Relaxed crystal structures

BaFe4S7 (P1), relaxed in r2SCAN:
{"group": "P1", "cell": {"a": 6.19, "b": 6.283, "c": 7.189, "alpha": 89.64, "beta": 74.54, "gamma": 98.82}, "sites": [["Ba", "1a", 0, 0, 0], ["Fe", "1a", 0.6242, 0.4441, 0.3426], ["Fe", "1a", 0.108, 0.6927, 0.4735], ["Fe", "1a", 0.6312, 0.9473, 0.6002], ["Fe", "1a", 0.634, 0.4653, 0.8476], ["S", "1a", 0.5122, 0.2619, 0.117], ["S", "1a", -0.0058, 0.5188, 0.2421], ["S", "1a", 0.4883, 0.7638, 0.3741], ["S", "1a", 0.0003, 0.013, 0.4913], ["S", "1a", 0.4859, 0.2545, 0.6354], ["S", "1a", 0.0059, 0.5247, 0.7617], ["S", "1a", 0.5087, 0.7871, 0.8963]]}

BaFe3GaS7 (P1), relaxed in r2SCAN:
{"group": "P1", "cell": {"a": 6.29, "b": 6.211, "c": 7.283, "alpha": 89.28, "beta": 75.67, "gamma": 99.84}, "sites": [["Ba", "1a", 0, 0, 0], ["Ga", "1a", 0.6152, 0.4231, 0.3386], ["Fe", "1a", 0.1042, 0.6718, 0.4772], ["Fe", "1a", 0.6321, 0.924, 0.6001], ["Fe", "1a", 0.6342, 0.4413, 0.847], ["S", "1a", 0.5034, 0.2211, 0.1141], ["S", "1a", 0.9883, 0.504, 0.2381], ["S", "1a", 0.4856, 0.748, 0.3744], ["S", "1a", -0.0061, -0.0086, 0.497], ["S", "1a", 0.4853, 0.2341, 0.6337], ["S", "1a", 0.0094, 0.5004, 0.7706], ["S", "1a", 0.5214, 0.7566, 0.8819]]}

PbFe4S7 (P1), relaxed in r2SCAN:
{"group": "P1", "cell": {"a": 6.275, "b": 6.343, "c": 7.293, "alpha": 87.37, "beta": 77.46, "gamma": 99.44}, "sites": [["Pb", "1a", 0.965, 0.965, 0.99], ["Fe", "1a", 0.5985, 0.5298, 0.4079], ["Fe", "1a", 0.0866, 0.7821, 0.5383], ["Fe", "1a", 0.6158, 1.0248, 0.6624], ["Fe", "1a", 0.6065, 0.5239, 0.9167], ["S", "1a", 0.4807, 0.3489, 0.1929], ["S", "1a", 0.9587, 0.6309, 0.3104], ["S", "1a", 0.4567, 0.8433, 0.4484], ["S", "1a", -0.0204, 0.0956, 0.5876], ["S", "1a", 0.4773, 0.3347, 0.699], ["S", "1a", -0.0102, 0.5907, 0.8317], ["S", "1a", 0.5187, 0.8524, 0.9499]]}

RaFe4S7 (P1), relaxed in r2SCAN:
{"group": "P1", "cell": {"a": 6.318, "b": 6.313, "c": 7.172, "alpha": 89.81, "beta": 74.33, "gamma": 99.27}, "sites": [["Ra", "1a", 0, 0, 0], ["Fe", "1a", 0.6199, 0.4243, 0.3431], ["Fe", "1a", 0.1045, 0.6712, 0.4753], ["Fe", "1a", 0.6275, 0.9243, 0.5998], ["Fe", "1a", 0.6326, 0.4459, 0.849], ["S", "1a", 0.5112, 0.2399, 0.1177], ["S", "1a", 0.9852, 0.5019, 0.2458], ["S", "1a", 0.4912, 0.7436, 0.3769], ["S", "1a", 0.0016, 0.0006, 0.4906], ["S", "1a", 0.4878, 0.2325, 0.6359], ["S", "1a", -0.0007, 0.5051, 0.7637], ["S", "1a", 0.5081, 0.7545, 0.8856]]}

RaFe2S4 (I422), relaxed in r2SCAN:
{"group": "I422", "cell": {"a": 8.071, "c": 5.584}, "sites": [["Ra", "2a", 0, 0, 0], ["Fe", "4c", 0, 0.5, 0], ["S", "8j", 0.1534, 0.6534, 0.25]]}

K3Na4Fe2S6 (C2/m), relaxed in r2SCAN:
{"group": "C2/m", "cell": {"a": 7.59, "b": 12.979, "c": 7.517, "beta": 92.34}, "sites": [["Fe", "4i", 0.1604, 0, 0.1194], ["S", "4i", 0.1358, 0, 0.8026], ["S", "8j", 0.3054, 0.146, 0.2276], ["Na", "8j", 0.1558, 0.3314, 0.1355], ["K", "4h", 0, 0.1656, 0.5], ["K", "2d", 0.5, 0, 0.5]]}

Na8Fe3S8 (C2), relaxed in r2SCAN:
{"group": "C2", "cell": {"a": 12.842, "b": 6.085, "c": 11.635, "beta": 116.69}, "sites": [["Fe", "2a", 0, 0, 0], ["Fe", "4c", 0.0067, -0.0005, 0.2488], ["S", "4c", 0.1178, 0.2022, 0.1756], ["S", "4c", 0.893, 0.7911, 0.0699], ["S", "4c", 0.1178, 0.7804, 0.414], ["S", "4c", 0.8939, 0.2196, 0.3005], ["Na", "4c", 0.3723, 0.2024, 0.3372], ["Na", "4c", 0.6507, 0.8465, 0.9458], ["Na", "4c", 0.3625, 0.7849, 0.5262], ["Na", "4c", 0.6572, 0.1541, 0.2048]]}

K8Fe3S8 (C2), relaxed in r2SCAN:
{"group": "C2", "cell": {"a": 14.104, "b": 6.642, "c": 12.505, "beta": 116.24}, "sites": [["Fe", "2a", 0, 0, 0], ["Fe", "4c", 0.0046, -0.0023, 0.2437], ["S", "4c", 0.104, 0.1815, 0.1694], ["S", "4c", 0.9034, 0.8127, 0.0725], ["S", "4c", 0.1089, 0.8015, 0.4001], ["S", "4c", 0.899, 0.1923, 0.2942], ["K", "4c", 0.3677, 0.2025, 0.3328], ["K", "4c", 0.6518, 0.849, 0.9546], ["K", "4c", 0.3617, 0.7833, 0.5289], ["K", "4c", 0.6539, 0.1529, 0.1952]]}
